Relaxed structures from a DFT study of the aqueous equilibrium [Co(NH3)(H2O)5]³⁺ + NH3 ⇌ [Co(NH3)2(H2O)4]³⁺ + H2O

They can include metastable forms and fragments. Learned potentials proposed many of the starting structures.

A dissolved species (1 Co, 14 H, 2 N and 4 O atoms, charge +3, singlet), relaxed in B3LYP-D4 in a continuum of water:
21
pbc="F F F"
Co -0.008 0 0.036
N -1.339 -0.478 -1.262
H -1.1 -0.129 -2.196
H -1.461 -1.494 -1.326
H -2.24 -0.068 -0.993
N 1.3 -1.007 -0.946
H 2.218 -0.966 -0.49
H 1.031 -1.996 -1.007
H 1.41 -0.646 -1.899
O 1.328 0.422 1.416
O 0.445 1.55 -1.018
O -1.37 1.028 1.009
O -0.422 -1.597 1.035
H 0.995 1.018 2.111
H 2.174 0.808 1.121
H -0.275 2.198 -1.133
H 1.202 2.055 -0.67
H -1.146 1.969 1.124
H -1.577 0.691 1.899
H 0.168 -1.699 1.805
H -1.331 -1.66 1.383

A dissolved species (1 Co, 14 H, 2 N and 4 O atoms, charge +3, singlet), relaxed in B3LYP-D4 in a continuum of water:
21
pbc="F F F"
Co 0 -0.001 0.039
N -1.329 -0.645 -1.187
H -1.112 -0.387 -2.156
H -1.42 -1.666 -1.145
H -2.24 -0.238 -0.948
N 1.345 -0.989 -0.914
H 2.243 -0.957 -0.419
H 1.083 -1.976 -1.01
H 1.491 -0.602 -1.853
O 1.348 0.606 1.334
O 0.309 1.509 -1.121
O -1.398 0.995 0.99
O -0.283 -1.548 1.152
H 0.998 1.233 1.992
H 2.155 1.02 0.977
H -0.484 2.037 -1.329
H 0.962 2.143 -0.771
H -1.242 1.956 1.03
H -1.548 0.709 1.909
H 0.31 -1.55 1.926
H -1.187 -1.651 1.505

A dissolved species (1 Co, 14 H, 2 N and 4 O atoms, charge +3, singlet), relaxed in B3LYP-D4 in a continuum of water:
21
pbc="F F F"
Co -0.039 0.006 0.007
N 1.013 -1.6 0.014
H 0.685 -2.271 -0.689
H 2.004 -1.409 -0.171
H 0.944 -2.049 0.934
N 0.535 0.359 -1.793
H 0.043 1.169 -2.186
H 1.54 0.558 -1.827
H 0.345 -0.441 -2.407
O -0.613 -0.399 1.84
O 1.482 0.99 0.67
O -1.167 1.614 -0.015
O -1.534 -0.984 -0.706
H -1.569 1.817 0.848
H -0.338 0.261 2.502
H -2.307 -0.41 -0.861
H 1.28 1.924 0.867
H -1.578 -0.495 1.944
H -0.751 2.443 -0.314
H 1.878 0.631 1.486
H -1.852 -1.715 -0.144

A dissolved species (1 Co, 14 H, 2 N and 4 O atoms, charge +3, singlet), relaxed in B3LYP-D4 in a continuum of water:
21
pbc="F F F"
Co 0.022 -0.064 0.043
N 0.318 1.527 1.078
H -0.497 2.149 1.042
H 1.133 2.065 0.763
H 0.473 1.268 2.058
N -0.161 1.005 -1.542
H -0.296 0.417 -2.372
H -0.971 1.631 -1.469
H 0.671 1.581 -1.71
O 0.203 -1.118 1.692
O -0.228 -1.705 -1.009
O -1.87 0.125 0.366
O 1.913 -0.308 -0.225
H -0.488 -1.792 1.828
H 1.056 -1.584 1.752
H -0.986 -1.733 -1.62
H -0.297 -2.514 -0.47
H -2.421 -0.488 -0.155
H -2.139 -0.001 1.295
H 2.468 0.475 -0.397
H 2.098 -0.934 -0.95

A dissolved species (1 Co, 14 H, 2 N and 4 O atoms, charge +3, singlet), relaxed in B3LYP-D4 in a continuum of water:
21
pbc="F F F"
Co 0.027 -0.017 -0.019
N -1.38 -1.008 0.835
H -1.725 -1.759 0.227
H -1.048 -1.443 1.702
H -2.176 -0.402 1.064
N 0.245 1.024 1.579
H 0.517 0.441 2.378
H -0.615 1.524 1.831
H 0.983 1.722 1.433
O 1.472 1.019 -0.855
O 1.289 -1.308 0.657
O -0.129 -1.129 -1.63
O -1.283 1.249 -0.655
H 1.202 1.505 -1.655
H 1.398 -2.053 0.036
H 0.426 -0.816 -2.368
H -0.959 2.164 -0.751
H 2.187 -0.968 0.828
H -1.02 -1.254 -2.007
H 2.254 0.496 -1.111
H -1.666 1.013 -1.52

A dissolved species (1 Co, 14 H, 2 N and 4 O atoms, charge +3, singlet), relaxed in B3LYP-D4 in a continuum of water:
21
pbc="F F F"
Co -0.023 0.024 -0.02
N 1.886 0.136 -0.2
H 2.206 -0.36 -1.039
H 2.359 -0.271 0.614
H 2.195 1.111 -0.285
N 0.09 -1.89 -0.096
H 0.465 -2.216 -0.994
H -0.846 -2.293 0.019
H 0.688 -2.265 0.649
O -1.973 -0.125 0.161
O -0.164 0.085 -1.942
O -0.152 1.984 -0.013
O 0.178 -0.065 1.896
H -2.481 0.244 -0.583
H -2.333 0.292 0.965
H -0.922 -0.398 -2.321
H -0.238 1 -2.272
H 0.431 2.461 0.606
H -1.051 2.314 0.164
H -0.514 -0.576 2.356
H 0.198 0.806 2.334

A dissolved species (1 Co, 14 H, 2 N and 4 O atoms, charge +3, quintet), relaxed in B3LYP-D4 in a continuum of water:
21
pbc="F F F"
Co 0.013 -0.037 -0.036
N 0.832 1.509 -1.176
H 0.764 2.402 -0.678
H 1.82 1.324 -1.372
H 0.34 1.602 -2.07
N -0.864 -1.414 1.266
H -1.707 -1.82 0.847
H -0.214 -2.176 1.481
H -1.131 -0.964 2.147
O -0.99 -0.757 -1.623
O -1.544 1.216 0.373
O 1.066 0.677 1.556
O 1.523 -1.287 -0.454
H 2.038 0.674 1.507
H -2.441 0.933 0.122
H 1.359 -2.099 -0.966
H -0.503 -1.143 -2.373
H -1.743 -0.258 -1.986
H -1.605 1.581 1.274
H 0.803 1.536 1.93
H 2.184 -1.497 0.23

A dissolved species (1 Co, 14 H, 2 N and 4 O atoms, charge +3, quintet), relaxed in B3LYP-D4 in a continuum of water:
21
pbc="F F F"
Co 0.096 0.183 -0.001
N -0.524 -1.549 -0.99
H -1.546 -1.623 -1.009
H -0.148 -2.393 -0.546
H -0.188 -1.521 -1.958
N -0.844 -0.652 1.652
H -1.841 -0.822 1.483
H -0.407 -1.536 1.932
H -0.759 0.01 2.431
O 0.962 0.859 -1.729
O 0.641 1.81 1.099
O -1.539 1.222 -0.544
O 1.887 -0.603 0.475
H -2.175 1.55 0.115
H 2.308 -1.292 -0.068
H 0.39 1.073 -2.487
H 1.584 1.961 1.284
H -2.032 1.007 -1.354
H 2.15 -0.75 1.401
H 1.741 0.393 -2.08
H 0.244 2.675 0.893

A dissolved species (1 Co, 14 H, 2 N and 4 O atoms, charge +3, quintet), relaxed in B3LYP-D4 in a continuum of water:
21
pbc="F F F"
Co -0.012 0.121 -0.17
N -1.597 -0.721 0.874
H -2.469 -0.406 0.434
H -1.569 -1.745 0.841
H -1.608 -0.427 1.856
N 1.179 -0.832 1.257
H 1.031 -1.846 1.258
H 2.167 -0.657 1.045
H 0.99 -0.479 2.201
O -1.29 0.989 -1.493
O -0.099 1.84 0.873
O 0.099 -1.418 -1.463
O 1.68 0.869 -1.057
H -0.709 -1.851 -1.791
H -1.374 1.958 -1.517
H 2.216 1.513 -0.561
H 0.546 2.051 1.57
H 2.299 0.246 -1.477
H 0.796 -2.095 -1.406
H -1.319 0.672 -2.413
H -0.957 2.217 1.139

A dissolved species (1 Co, 14 H, 2 N and 4 O atoms, charge +3, quintet), relaxed in B3LYP-D4 in a continuum of water:
21
pbc="F F F"
Co -0.067 -0.03 0.011
N 1.273 1.144 -1.086
H 1.195 0.921 -2.084
H 2.24 0.973 -0.794
H 1.071 2.141 -0.964
N -1.274 -1.237 1.211
H -2.195 -0.808 1.343
H -0.846 -1.368 2.133
H -1.409 -2.16 0.787
O 0.723 0.746 1.718
O -1.443 1.441 -0.03
O 1.313 -1.525 0.016
O -0.878 -0.798 -1.656
H 0.582 1.69 1.911
H -0.698 -1.723 -1.9
H -1.828 1.717 -0.881
H 1.59 -1.901 -0.838
H 2.117 -1.407 0.552
H 1.655 0.55 1.922
H -1.808 -0.609 -1.878
H -1.312 2.243 0.506

A dissolved species (1 Co, 16 H, 2 N and 5 O atoms, charge +3, quintet), relaxed in B3LYP-D4 in a continuum of water:
24
pbc="F F F"
Co -0.056 0.024 0.033
N 1.319 0.525 1.543
H 2.175 -0.026 1.442
H 1.562 1.519 1.485
H 0.912 0.339 2.464
N 0.069 -1.229 -1.648
H 0.974 -1.707 -1.665
H -0.013 -0.666 -2.5
H -0.67 -1.936 -1.648
O -2.204 -0.359 -0.42
O -0.114 -1.819 1.006
O -1.299 0.797 1.654
O -0.363 1.787 -0.875
O 1.957 0.451 -1.063
H -2.499 -1.277 -0.292
H -2.49 -0.109 -1.315
H 0.714 -2.329 1.058
H -0.476 -1.795 1.909
H -1.126 1.72 1.912
H -2.199 0.791 1.281
H -1.259 2.167 -0.891
H 0.073 2.019 -1.713
H 2.351 1.313 -0.845
H 2.664 -0.198 -0.911

A dissolved species (1 Co, 14 H, 2 N and 4 O atoms, charge +3, quintet), relaxed in B3LYP-D4 in a continuum of water:
21
pbc="F F F"
Co -0.017 -0.121 0.087
N -1.231 1.378 -0.69
H -0.938 2.308 -0.371
H -2.19 1.215 -0.367
H -1.232 1.375 -1.715
N 1.535 0.842 -0.907
H 1.382 0.868 -1.921
H 2.402 0.325 -0.727
H 1.663 1.804 -0.576
O 1.305 -1.524 0.772
O -0.379 -1.364 -1.456
O -1.641 -0.951 1.01
O 0.316 0.88 1.801
H 1.21 -2.442 0.464
H 1.488 -1.558 1.727
H 0.321 -1.609 -2.086
H -1.223 -1.345 -1.94
H -1.955 -1.82 0.702
H -1.663 -0.966 1.983
H 1.196 1.225 2.031
H -0.35 1.481 2.178

A dissolved species with 12 outer waters (1 Co, 38 H, 2 N and 16 O atoms, charge +3, singlet), relaxed in B3LYP-D4 in a continuum of water:
57
pbc="F F F"
Co -0.59 -0.318 -1.13
N -2.243 -0.655 -2.089
H -2.107 -1.163 -2.973
H -2.884 -1.208 -1.508
H -2.706 0.235 -2.303
N 0.478 -1.238 -2.451
H 1 -1.99 -1.996
H -0.071 -1.648 -3.222
H 1.153 -0.587 -2.86
O 1.076 -0.058 -0.156
O -0.354 1.319 -2.124
O -1.672 0.658 0.171
O -0.774 -1.987 -0.174
H 1.019 0.243 0.794
H 1.795 0.485 -0.577
H -1.223 1.752 -2.346
H 0.179 2.02 -1.65
H -1.224 1.438 0.598
H -2.092 0.126 0.898
H -0.503 -1.896 0.79
H -1.72 -2.3 -0.135
O -3.397 -2.48 0.028
H -3.725 -3.372 0.214
H -3.434 -1.986 0.88
O -0.287 -1.702 2.416
H 0.228 -0.874 2.555
H 0.139 -2.414 2.951
O 4.96 1.239 0.936
H 5.448 0.401 0.91
H 4.491 1.235 1.803
O 3.125 1.445 -1.017
H 3.839 1.358 -0.326
H 3.549 1.284 -1.873
O -1.431 -2.215 -4.496
H -1.628 -3.16 -4.582
H -1.374 -1.886 -5.406
O -2.779 2.273 -2.69
H -3.14 2.898 -2.041
H -2.903 2.699 -3.553
O 1.104 3.203 -0.911
H 1.224 4.034 -1.396
H 1.972 2.727 -0.936
O 0.979 0.718 2.39
H 1.865 0.955 2.749
H 0.494 1.558 2.233
O 0.881 -3.682 3.913
H 1.37 -4.326 3.377
H 0.236 -4.216 4.405
O -2.811 -0.837 2.117
H -3.251 -0.414 2.869
H -1.96 -1.214 2.455
O -0.437 2.767 1.283
H -0.962 3.524 1.582
H 0.135 3.089 0.543
O 3.52 1.305 3.32
H 3.594 2.171 3.753
H 3.826 0.668 3.986

A dissolved species with 12 outer waters (1 Co, 38 H, 2 N and 16 O atoms, charge +3, singlet), relaxed in B3LYP-D4 in a continuum of water:
57
pbc="F F F"
Co 0.276 -0.789 -0.655
N -1.191 -1.465 -1.725
H -1.336 -0.884 -2.559
H -1.061 -2.445 -2.012
H -2.054 -1.425 -1.176
N 1.377 -2.309 -1.113
H 2.034 -2.53 -0.356
H 0.816 -3.15 -1.312
H 1.923 -2.089 -1.95
O 1.743 -0.048 0.423
O 0.978 0.117 -2.208
O -0.826 0.775 -0.21
O -0.429 -1.805 0.82
H 1.423 0.382 1.274
H 2.378 -0.752 0.731
H 0.261 0.469 -2.82
H 1.584 0.868 -1.981
H -0.413 1.655 -0.445
H -1.075 0.859 0.75
H 0.107 -1.792 1.664
H -1.371 -1.582 1.06
O 3.133 -2.138 1.34
H 2.551 -2.188 2.132
H 4.039 -2.041 1.671
O -2.967 -1.16 1.383
H -3.372 -0.657 0.633
H -3.612 -1.829 1.658
O 2.608 2.03 -1.223
H 3.501 2.253 -1.526
H 2.704 1.422 -0.462
O -1.841 3.184 -2.715
H -1.14 3.279 -2.031
H -2.669 3.105 -2.216
O -1.056 0.8 -3.705
H -1.404 1.683 -3.406
H -0.909 0.874 -4.66
O 0.996 0.887 2.769
H 0.033 1.084 2.757
H 1.46 1.653 3.187
O -1.698 1.051 2.346
H -2.279 0.26 2.28
H -2.289 1.813 2.446
O 2.4 2.929 3.923
H 1.913 3.425 4.6
H 2.7 3.606 3.295
O 0.176 3.172 -0.805
H 0.157 3.795 -0.062
H 1.127 2.976 -0.976
O -3.643 0.596 -0.623
H -2.691 0.81 -0.698
H -3.896 0.271 -1.501
O -0.567 -4.361 -1.989
H -0.372 -4.903 -2.769
H -1.021 -4.959 -1.374
O 1.039 -1.79 3.057
H 1.072 -0.812 3.202
H 0.673 -2.183 3.863
